Relaxed structures from a DFT study of randomly placed interstitial B atoms in Ta (Im-3m); 6.0 per 100 lattice sites

They can include metastable forms, forms that only their symmetry keeps from distorting, and reference structures, such as a clean host or a free molecule. Many lattices were held, and may come from another functional. Learned potentials proposed many of the starting structures, and made any amorphous part.

A periodic cell (12 B and 200 Ta atoms), relaxed in PBEsol with the lattice free:
212
Lattice="-3.3505 -6.5801 -13.2466 3.3335 -13.1401 6.6173 -15.0047 -1.6495 4.9513" pbc="T T T"
Ta -5.074 -8.117 -11.732
Ta -3.832 -9.803 -10.056
Ta -6.757 -9.808 -9.974
Ta -6.649 -6.547 -9.97
Ta -3.377 -6.525 -9.997
Ta -1.701 -14.77 -8.356
Ta -5.174 -11.566 -8.381
Ta -1.65 -11.474 -8.429
Ta -11.626 -11.3 -8.252
Ta -15.121 -8.236 -8.255
Ta -11.641 -8.129 -8.307
Ta -5.138 -8.098 -8.322
Ta -4.984 -4.927 -8.301
Ta -8.342 -11.438 -8.16
Ta -8.304 -8.244 -8.192
Ta -3.428 -9.836 -7.136
Ta -3.456 -13.196 -6.753
Ta -6.658 -16.396 -6.666
Ta -3.396 -16.393 -6.704
B -5.04 -14.81 -6.707
Ta -13.223 -12.75 -6.714
Ta -13.258 -9.73 -6.652
Ta -3.322 -6.576 -6.666
Ta -6.673 -13.221 -6.622
Ta -16.716 -9.851 -6.647
Ta -6.697 -9.86 -6.624
Ta -13.407 -6.554 -6.629
Ta -9.994 -6.573 -6.609
Ta -6.67 -6.576 -6.602
Ta -9.986 -13.132 -6.52
Ta -9.977 -9.809 -6.519
Ta -1.754 -11.43 -5.173
Ta -1.686 -14.845 -5.091
Ta -5.022 -11.435 -5.071
Ta -1.657 -18.059 -5.009
Ta -4.941 -17.993 -5.023
Ta -14.958 -14.762 -5.045
Ta -11.71 -14.817 -4.99
B -16.736 -11.469 -5.047
Ta -14.63 -11.422 -4.951
B -3.365 -9.856 -5.031
Ta -4.939 -8.253 -4.99
Ta -15.024 -8.172 -5.01
Ta -8.315 -8.226 -4.955
Ta -1.744 -8.236 -5.008
Ta -8.359 -4.992 -4.99
Ta -5.008 -4.994 -5.005
Ta -1.684 -4.94 -4.988
Ta -8.371 -18.112 -4.92
Ta -8.361 -14.821 -4.913
Ta -8.328 -11.515 -4.932
Ta -11.586 -11.433 -4.877
Ta -11.687 -8.178 -4.949
Ta -5.078 -14.855 -4.603
Ta -3.312 -13.106 -3.738
Ta -16.655 -9.82 -3.478
Ta -13.4 -16.447 -3.369
Ta 0.008 -16.439 -3.358
Ta -0.185 -13.252 -3.357
Ta -6.562 -9.93 -3.353
Ta -16.691 -6.579 -3.364
Ta -6.605 -6.559 -3.41
Ta -13.433 -6.514 -3.387
Ta -10.444 -19.705 -3.279
B -8.332 -19.705 -3.318
Ta -6.231 -19.688 -3.317
Ta -3.279 -16.469 -3.298
Ta -10.048 -16.449 -3.306
Ta -13.284 -13.168 -3.268
Ta -9.967 -13.146 -3.273
Ta -6.705 -13.119 -3.263
Ta -13.355 -9.823 -3.309
Ta -0.178 -9.787 -3.321
Ta -10.031 -6.666 -3.291
Ta -3.294 -6.588 -3.338
Ta -6.704 -3.359 -3.288
Ta -3.387 -3.368 -3.294
Ta -6.741 -16.512 -3.244
Ta -10 -9.824 -3.245
Ta -3.314 -9.88 -2.911
Ta -15.085 -14.842 -1.799
Ta -15.101 -11.459 -1.766
Ta -15.058 -18.066 -1.707
Ta -8.375 -18.121 -1.685
Ta -8.298 -14.861 -1.68
Ta -1.763 -14.824 -1.681
Ta -8.219 -11.458 -1.665
Ta -7.955 -8.305 -1.749
Ta -15.06 -8.175 -1.673
Ta -4.939 -8.222 -1.658
Ta -11.614 -5.042 -1.701
Ta -8.36 -4.952 -1.739
Ta -15.04 -4.89 -1.659
Ta -4.957 -4.885 -1.75
Ta -1.643 -4.884 -1.708
Ta -1.666 -1.641 -1.707
Ta -11.799 -17.991 -1.631
Ta -4.947 -18.036 -1.586
Ta -11.684 -14.754 -1.622
Ta -4.97 -14.79 -1.646
B -3.354 -13.21 -1.643
Ta -11.689 -11.536 -1.571
Ta -12.142 -8.223 -1.613
B -10.047 -8.229 -1.631
Ta -1.63 -8.13 -1.589
Ta -4.949 -11.603 -1.544
Ta -1.751 -11.624 -1.516
Ta -6.598 -6.508 -0.373
Ta -0.066 -16.527 -0.067
Ta -13.394 -16.415 -0.051
Ta -3.4 -6.456 -0.091
Ta 0.098 -6.478 -0.104
Ta -3.366 -3.229 -0.063
Ta -0.007 -3.243 -0.067
Ta -13.384 -19.696 -0.038
Ta -6.683 -16.487 0.004
Ta -3.361 -16.487 0.01
Ta -10.014 -16.433 -0.014
Ta -0.108 -13.254 -0.048
Ta -13.801 -13.173 -0.024
B -11.679 -13.163 -0.003
Ta -9.56 -13.148 0.018
Ta -9.979 -9.837 -0.033
Ta -9.943 -6.649 -0.03
Ta -9.933 -3.355 0.021
Ta -12.882 -3.343 -0.026
Ta -6.698 -3.311 0.003
Ta -6.603 -13.171 0.053
Ta -13.469 -9.92 0.054
Ta -6.561 -9.856 0.069
Ta -3.282 -9.865 0.141
Ta -0.085 -9.794 0.105
Ta -13.387 -6.522 0.056
Ta -3.45 -13.273 0.447
Ta -1.785 -4.849 1.501
Ta -8.38 -18.092 1.613
Ta -11.706 -18.028 1.638
Ta 1.252 -14.84 1.634
Ta -11.68 -14.743 1.612
Ta 1.613 -11.573 1.605
Ta -15.009 -8.188 1.641
Ta -1.672 -7.71 1.58
Ta -14.99 -4.893 1.559
Ta -4.963 -1.677 1.596
Ta -8.206 -14.913 1.652
Ta -11.676 -11.612 1.651
Ta -8.192 -11.406 1.669
Ta -11.669 -8.272 1.663
Ta -8.269 -8.197 1.666
Ta -5.037 -8.124 1.676
B -6.684 -6.575 1.72
Ta -11.549 -4.996 1.721
Ta -8.279 -4.973 1.711
Ta -5.104 -4.92 1.651
Ta -8.32 -1.608 1.728
Ta -5.053 -14.934 1.76
Ta -1.716 -14.937 1.755
Ta -1.64 -11.899 1.778
Ta -5.027 -11.456 1.792
B -1.68 -9.792 1.754
Ta -13.8 -13.156 3.232
Ta 0.045 -9.925 3.205
Ta 0.094 -6.412 3.205
Ta -13.421 -16.454 3.281
Ta -9.954 -16.46 3.297
Ta -6.648 -16.519 3.313
B -11.685 -13.246 3.266
Ta -9.57 -13.177 3.259
Ta -13.349 -9.863 3.264
Ta -9.997 -9.919 3.301
Ta -3.35 -9.919 3.279
Ta -13.291 -6.589 3.284
Ta -9.963 -6.583 3.331
Ta -3.5 -6.448 3.28
Ta -13.324 -3.304 3.277
Ta -6.639 -3.252 3.349
Ta -9.998 -3.239 3.318
Ta -6.594 -13.16 3.373
Ta -0.004 -13.186 3.433
Ta -6.624 -9.826 3.37
Ta -3.397 -13.24 3.481
Ta -6.686 -6.57 3.811
Ta -1.67 -8.172 4.444
Ta -11.769 -11.637 4.825
Ta -11.712 -14.834 4.896
Ta 1.696 -11.507 4.943
Ta -11.667 -4.836 4.896
Ta -8.177 -14.82 4.956
Ta -1.704 -14.824 5.018
Ta -8.204 -11.546 4.985
Ta -1.668 -11.516 4.973
Ta -4.969 -8.251 5.045
Ta -11.586 -8.246 4.974
Ta -4.984 -14.825 5.061
Ta -5.003 -11.521 5.056
Ta -8.417 -8.331 5.07
B -11.653 -16.416 6.542
Ta -9.992 -13.247 6.567
Ta 0.021 -13.1 6.587
Ta -10.048 -10.342 6.597
Ta -13.303 -9.834 6.559
Ta -13.276 -6.462 6.573
Ta -6.63 -13.167 6.689
Ta -3.298 -13.128 6.675
Ta -6.662 -9.883 6.672
B -10.002 -8.251 6.659
Ta -11.68 -14.864 8.179
Ta -8.326 -14.813 8.278
Ta -11.775 -11.59 8.262
Ta -8.365 -11.535 8.272
Ta -10.08 -13.141 9.911
Ta -11.68 -14.753 11.508

A periodic cell (12 B and 200 Ta atoms), relaxed in PBEsol with the lattice free:
212
Lattice="-0.0192 -6.6131 -13.1287 -13.3351 -6.6353 3.2741 -6.6663 13.2497 -6.5857" pbc="T T T"
Ta -8.344 5.032 -18.109
Ta -19.584 -0.023 -16.411
Ta -16.602 -0.033 -16.383
Ta -13.376 0.031 -16.362
Ta -10.149 0.136 -16.365
B -4.916 0.108 -16.376
Ta -13.355 3.319 -16.433
Ta -6.692 3.313 -16.41
Ta -10.035 3.352 -16.41
Ta -6.654 6.604 -16.428
Ta -4.997 -1.578 -14.825
Ta -14.984 1.642 -14.768
Ta -5.037 1.648 -14.783
Ta -11.703 1.691 -14.753
Ta -11.673 4.974 -14.819
Ta -8.326 4.963 -14.805
Ta -5.019 4.963 -14.774
B -6.671 -3.05 -14.742
Ta -18.251 -1.747 -14.7
Ta -14.991 -1.684 -14.717
Ta -11.738 -1.616 -14.707
Ta -8.399 -1.569 -14.72
Ta -18.247 1.645 -14.733
Ta -8.401 1.723 -14.743
Ta -3.41 -0.11 -13.165
Ta -16.643 3.271 -13.176
Ta -13.33 3.308 -13.175
Ta -9.957 6.611 -13.185
Ta -6.661 6.599 -13.156
B -1.699 -6.608 -13.127
Ta -3.404 -3.368 -13.096
Ta -16.641 -3.337 -13.078
Ta -13.317 -3.302 -13.057
Ta -16.638 -0.045 -13.108
Ta -13.348 -0.002 -13.1
Ta -10.048 0.061 -13.096
Ta -6.691 0.052 -13.104
Ta -9.991 3.321 -13.148
Ta -6.668 3.331 -13.144
Ta -16.129 -6.567 -13.047
Ta -10.075 -3.197 -13.035
Ta -13.26 -6.651 -12.674
Ta -6.722 -3.223 -12.647
Ta -14.976 4.936 -11.564
Ta -11.641 4.97 -11.561
Ta -8.359 -8.317 -11.513
Ta -5.109 -8.303 -11.45
Ta -1.695 -5.038 -11.5
Ta -15.012 -1.635 -11.467
Ta -18.341 1.613 -11.523
Ta -5.031 1.633 -11.512
Ta -15.002 1.662 -11.521
Ta -11.668 1.67 -11.51
Ta -8.314 1.687 -11.498
Ta -8.312 4.97 -11.52
Ta -5.004 5 -11.519
Ta -8.277 8.296 -11.524
Ta -14.982 -8.466 -11.38
Ta -11.609 -8.404 -11.413
Ta -8.444 -4.988 -11.422
Ta -5.061 -4.976 -11.351
Ta -11.618 -4.914 -11.4
Ta -1.714 -1.83 -11.435
Ta -11.681 -1.62 -11.443
Ta -4.979 -1.624 -11.38
Ta -8.422 -1.544 -11.393
Ta -14.95 -4.894 -11.309
Ta -6.72 -6.651 -9.856
Ta -3.362 -6.638 -9.854
Ta -16.717 0.045 -9.894
Ta -13.313 0.092 -9.898
Ta -19.944 3.234 -9.912
Ta -16.665 3.299 -9.911
Ta -6.68 3.346 -9.881
Ta -3.365 3.278 -9.909
Ta -13.328 3.374 -9.943
Ta -9.981 3.355 -9.919
Ta -13.279 6.589 -9.928
Ta -9.937 6.652 -9.916
Ta -6.671 6.673 -9.886
Ta -13.331 -10.054 -9.82
Ta -9.958 -9.966 -9.84
Ta -13.266 -6.8 -9.806
Ta -9.997 -6.666 -9.84
Ta -3.345 -3.351 -9.765
Ta -16.676 -3.272 -9.812
Ta -13.384 -3.305 -9.769
Ta -10.042 -3.309 -9.818
Ta -6.715 -3.296 -9.77
Ta -3.435 -0.123 -9.758
Ta -10.001 0.027 -9.839
Ta -6.706 0.015 -9.812
Ta -6.59 9.919 -9.844
Ta -11.611 1.786 -8.352
Ta -5.128 1.627 -8.291
Ta -8.366 1.703 -8.255
Ta -15.056 1.787 -8.304
Ta -15.007 4.986 -8.266
Ta -11.686 5.04 -8.313
Ta -8.373 5.074 -8.294
Ta -5.064 5.101 -8.287
Ta -8.326 8.393 -8.272
Ta -11.648 -8.396 -8.211
Ta -8.316 -8.311 -8.238
Ta -15.11 -5.52 -8.234
Ta -11.668 -5.107 -8.245
Ta -8.368 -5.048 -8.23
Ta -4.986 -5.007 -8.229
Ta -1.654 -5.003 -8.208
B -15.084 -3.404 -8.25
Ta -8.408 -1.682 -8.194
Ta -5.045 -1.672 -8.166
Ta -1.677 -1.713 -8.165
Ta -11.751 -1.636 -8.198
Ta -18.338 1.65 -8.25
Ta -18.292 4.945 -8.242
Ta -11.56 8.227 -8.18
Ta -14.937 -1.287 -8.126
Ta -13.47 -3.702 -6.684
Ta -10.079 -3.476 -6.666
Ta -6.69 -3.469 -6.689
Ta -10.13 3.427 -6.741
Ta -6.712 3.495 -6.668
Ta -10.081 6.772 -6.67
Ta -10.007 -6.754 -6.619
Ta -6.636 -6.7 -6.622
Ta -9.982 0.041 -6.573
Ta -16.735 0.096 -6.586
Ta -6.832 0.083 -6.597
Ta -13.266 0.549 -6.625
Ta -3.804 3.3 -6.632
Ta -16.66 3.35 -6.592
Ta -13.364 3.437 -6.634
Ta -16.637 6.568 -6.552
Ta -13.337 6.603 -6.569
Ta -6.743 6.784 -6.635
Ta -9.998 10.02 -6.6
Ta -6.635 9.991 -6.586
Ta -13.337 -10.021 -6.535
Ta -13.337 -6.835 -6.548
Ta -3.296 -3.25 -6.529
B -13.344 -1.571 -6.503
Ta -3.4 -0.001 -6.54
B -6.741 5.184 -5.154
Ta -4.879 -5.057 -5.065
Ta -11.592 -1.704 -5.127
Ta -11.671 -5.192 -5.021
Ta -8.348 -5.154 -4.992
Ta -15.056 -1.767 -5.012
Ta -5.462 -1.624 -4.995
Ta -15.077 1.795 -4.957
Ta -11.598 1.82 -4.96
Ta -8.494 2.069 -4.997
Ta -18.225 4.913 -4.959
Ta -8.859 5.088 -5.033
Ta -8.428 8.426 -4.984
Ta -11.651 -8.372 -4.938
Ta -15.079 -5.033 -4.904
Ta -8.386 -2.178 -4.909
B -3.353 -1.608 -4.949
Ta -1.243 -1.614 -4.933
B -8.372 -0.048 -4.937
Ta -5.058 1.595 -4.931
Ta -18.32 1.711 -4.948
Ta -14.977 4.988 -4.893
Ta -11.781 5.05 -4.922
Ta -4.628 5.23 -4.876
Ta -14.973 8.241 -4.929
Ta -11.703 8.34 -4.932
Ta -4.946 8.294 -4.906
Ta -13.279 -0.003 -3.764
Ta -6.613 3.511 -3.711
B -15.058 -3.361 -3.373
Ta -12.99 -3.371 -3.362
Ta -3.272 -3.214 -3.381
Ta -16.58 0.087 -3.391
Ta -7.028 6.64 -3.407
Ta -9.998 -6.721 -3.305
Ta -13.288 -6.623 -3.345
B -8.273 -3.723 -3.305
Ta -10.344 -3.485 -3.274
Ta -6.191 -3.508 -3.282
Ta -9.946 -0.02 -3.303
Ta -3.38 -0.013 -3.328
Ta -6.85 0.121 -3.273
Ta -16.62 3.316 -3.26
Ta -13.343 3.339 -3.262
Ta -3.295 3.269 -3.309
Ta -10.182 3.439 -3.243
Ta -14.875 -1.718 -1.808
Ta -15 -4.94 -1.7
Ta -8.327 -2.134 -1.712
Ta -5.048 -1.65 -1.672
B -13.317 -0.021 -1.655
Ta -14.84 1.646 -1.716
Ta -5.159 1.832 -1.673
Ta -8.352 2.112 -1.652
Ta -11.686 -5.102 -1.555
Ta -8.316 -5.123 -1.604
Ta -11.694 -1.604 -1.57
Ta -1.639 -1.573 -1.62
B -8.413 -0.012 -1.643
Ta -11.708 1.63 -1.618
Ta -1.692 1.602 -1.618
Ta -13.326 -3.358 -0.004
Ta -10.016 -3.422 0.042
Ta -6.628 -3.392 0.036
Ta -9.979 -0.021 -0.029
Ta -6.787 0.027 -0.042
Ta -3.803 0.02 -0.03
Ta -13.256 -6.601 0.06
Ta -11.581 -4.967 1.617

A periodic cell (12 B and 200 Ta atoms), relaxed in PBEsol with the lattice free:
212
Lattice="-0.0126 -6.6076 13.3051 0.0026 -13.2031 -6.6466 16.5321 0.0037 -0.0137" pbc="T T T"
Ta 8.203 -11.469 -5.112
Ta 1.544 -11.425 -5.054
Ta 11.778 -11.431 -5.066
Ta 14.945 -11.559 -5.005
Ta 4.892 -11.338 -4.994
Ta 9.995 -13.144 -3.86
Ta 13.29 -13.217 -3.376
Ta 6.58 -13.117 -3.357
Ta 9.95 -9.936 -3.373
Ta 13.311 -9.91 -3.367
B 3.225 -14.762 -3.252
Ta 0.013 -13.225 -3.307
Ta 3.236 -12.679 -3.285
Ta 0 -9.858 -3.334
Ta 6.574 -9.867 -3.344
Ta 3.248 -9.795 -3.339
Ta 0.054 -6.575 -3.301
Ta 6.554 -6.632 -3.269
Ta 13.317 -6.641 -3.303
Ta 9.927 -6.664 -3.238
B 9.908 -13.208 -1.789
Ta 8.298 -11.618 -1.751
Ta 11.565 -11.631 -1.766
Ta 14.879 -14.856 -1.689
Ta 4.945 -14.808 -1.719
Ta 8.286 -14.795 -1.739
Ta 11.52 -14.783 -1.735
Ta 14.914 -11.586 -1.703
Ta 8.296 -8.377 -1.75
Ta 4.876 -8.318 -1.712
Ta 11.612 -8.308 -1.74
Ta 14.94 -8.259 -1.705
Ta 1.634 -8.231 -1.651
Ta 11.565 -4.971 -1.651
Ta 1.697 -14.876 -1.649
Ta 1.546 -11.481 -1.577
Ta 4.984 -11.483 -1.619
Ta 8.222 -4.969 -1.585
Ta 14.932 -4.963 -1.634
Ta 1.693 -4.943 -1.63
Ta 4.993 -4.923 -1.579
Ta 9.844 -16.414 -0.074
Ta 9.897 -10.013 -0.135
Ta 13.333 -9.964 -0.122
Ta 9.851 -6.615 -0.105
Ta 13.234 -6.618 -0.141
Ta 3.382 -16.473 0.02
Ta 13.208 -16.366 -0.03
Ta -0.004 -13.231 0.02
Ta 3.268 -13.2 -0.015
Ta 6.586 -13.212 -0.025
Ta 13.262 -13.193 -0.048
Ta 6.577 -9.994 -0.031
Ta 3.249 -9.923 0.029
Ta 16.523 -9.878 0.001
Ta 6.624 -7.098 -0.011
Ta 3.39 -6.704 -0.043
B 6.643 -5.007 -0.02
Ta 9.933 -3.264 -0.023
Ta 13.212 -3.286 -0.045
Ta 0.007 -6.581 0.089
Ta 0.034 -3.381 0.099
Ta 3.296 -3.326 0.076
Ta 6.621 -2.916 0.084
Ta 9.903 -13.197 0.281
Ta 11.59 -8.269 1.168
Ta 1.644 -14.876 1.628
Ta 4.928 -14.842 1.628
Ta 8.128 -11.558 1.591
Ta 11.724 -11.523 1.552
Ta 8.302 -8.354 1.629
Ta 14.846 -8.26 1.631
Ta 5.125 -5.074 1.614
Ta 8.245 -4.964 1.611
Ta 11.453 -4.976 1.609
Ta 11.7 -1.706 1.581
Ta 8.254 -1.543 1.606
Ta 8.16 -14.892 1.656
Ta 11.666 -14.813 1.671
Ta 14.921 -14.805 1.651
Ta 1.621 -11.555 1.677
Ta 4.904 -11.611 1.657
Ta 14.926 -11.552 1.651
Ta 4.94 -8.411 1.729
Ta 1.652 -8.285 1.681
Ta 2.078 -5.091 1.655
Ta 14.411 -4.975 1.683
B 16.509 -4.976 1.69
Ta 1.682 -1.673 1.738
Ta 14.925 -1.665 1.655
Ta 4.83 -1.554 1.812
Ta 9.901 -13.157 2.995
Ta 9.991 -9.927 2.975
Ta 3.297 -16.505 3.276
Ta 6.607 -16.473 3.304
Ta 16.517 -16.501 3.26
Ta 13.279 -16.371 3.348
Ta 0.018 -13.202 3.318
Ta 3.268 -13.205 3.317
Ta 6.558 -13.236 3.309
Ta 13.276 -13.142 3.329
Ta 6.619 -9.997 3.314
Ta 3.276 -9.941 3.342
Ta 13.2 -9.893 3.313
Ta 16.485 -9.863 3.332
B 11.527 -8.331 3.286
Ta 6.716 -6.692 3.305
Ta 9.929 -6.701 3.314
Ta 13.038 -6.741 3.332
Ta 16.471 -6.563 3.326
Ta 0.036 -3.437 3.345
Ta 6.653 -3.302 3.323
Ta 9.896 -3.296 3.277
Ta 13.074 -3.233 3.295
Ta 9.859 -16.363 3.387
Ta 3.458 -6.773 3.353
Ta 3.522 -3.627 3.355
Ta 1.588 -18.171 4.887
Ta 11.649 -17.983 4.911
Ta 8.286 -4.947 4.939
Ta 8.27 -18.115 5.046
Ta 14.856 -18.062 4.991
Ta 4.898 -17.994 4.969
Ta 1.636 -14.836 4.957
Ta 4.924 -14.826 4.968
Ta 8.264 -14.803 5.009
Ta 14.898 -14.795 4.968
Ta 11.558 -14.743 5.024
Ta 4.958 -11.607 4.969
Ta 8.293 -11.623 5.022
Ta 14.884 -11.551 4.994
Ta 1.623 -11.532 4.977
Ta 8.315 -8.362 4.97
Ta 1.633 -8.273 5.001
Ta 5.037 -8.326 4.952
Ta 14.815 -8.272 5.012
Ta 5.113 -5.051 5.019
Ta 14.383 -4.955 4.957
B 16.482 -4.985 4.97
Ta 11.457 -4.947 5.012
B 9.896 -13.223 5.075
Ta 11.483 -11.599 5.059
B 9.857 -10.014 5.086
Ta 2.051 -5.065 5.051
Ta 11.435 -8.448 5.395
Ta 10.411 -19.73 6.561
Ta 6.538 -16.45 6.627
Ta 9.962 -16.461 6.637
Ta -0.008 -16.442 6.621
Ta 3.224 -16.39 6.603
Ta 13.306 -16.442 6.631
Ta 0.022 -13.175 6.642
Ta 3.28 -13.166 6.642
Ta 3.239 -9.973 6.578
Ta 6.667 -10.012 6.618
Ta -0.006 -9.887 6.642
Ta 6.752 -6.567 6.583
Ta 16.452 -6.585 6.587
Ta 16.507 -3.354 6.559
Ta 6.641 -3.301 6.624
Ta 3.149 -19.659 6.727
B 8.312 -19.741 6.656
Ta 6.204 -19.646 6.711
Ta 6.552 -13.236 6.702
Ta 13.256 -13.215 6.704
Ta 13.309 -10.032 6.706
Ta 3.356 -6.63 6.672
Ta 9.877 -6.589 6.781
Ta 13.098 -6.627 6.769
Ta 9.885 -13.243 7.162
Ta 9.757 -10.099 7.185
Ta 5.024 -8.304 7.849
Ta 5.063 -4.893 8.242
Ta 14.766 -4.869 8.206
Ta 1.625 -14.785 8.292
Ta 4.906 -14.787 8.299
Ta 14.932 -14.825 8.297
Ta 14.948 -11.573 8.342
Ta 1.644 -11.517 8.332
Ta 4.916 -11.542 8.328
Ta 14.808 -8.335 8.277
Ta 1.63 -8.215 8.341
B 11.491 -6.574 8.346
Ta 1.635 -5.005 8.318
Ta 8.291 -4.889 8.338
Ta 11.509 -4.479 8.324
Ta 8.175 -14.931 8.394
Ta 11.645 -14.908 8.387
Ta 8.208 -8.23 8.437
Ta 8.109 -11.654 8.542
Ta 11.676 -11.651 8.513
Ta 11.601 -8.663 8.455
B 5.084 -8.321 9.937
Ta 3.696 -6.588 9.908
Ta 13.138 -6.551 9.927
Ta 16.038 -6.595 9.918
Ta 3.258 -13.16 9.99
Ta 0.016 -9.886 10.014
Ta 3.33 -9.824 9.976
B 1.603 -6.607 9.954
Ta 6.614 -6.597 10.005
Ta 9.955 -6.552 9.989
Ta 9.851 -9.993 10.131
Ta 13.305 -10.009 10.071
Ta 6.583 -9.893 10.07
Ta 11.645 -8.31 11.598
Ta 1.607 -8.174 11.599
Ta 14.867 -8.307 11.681
Ta 8.316 -8.127 11.701
Ta 4.755 -8.219 12.011
Ta 13.344 -6.581 13.239
Ta 16.496 -6.613 13.273
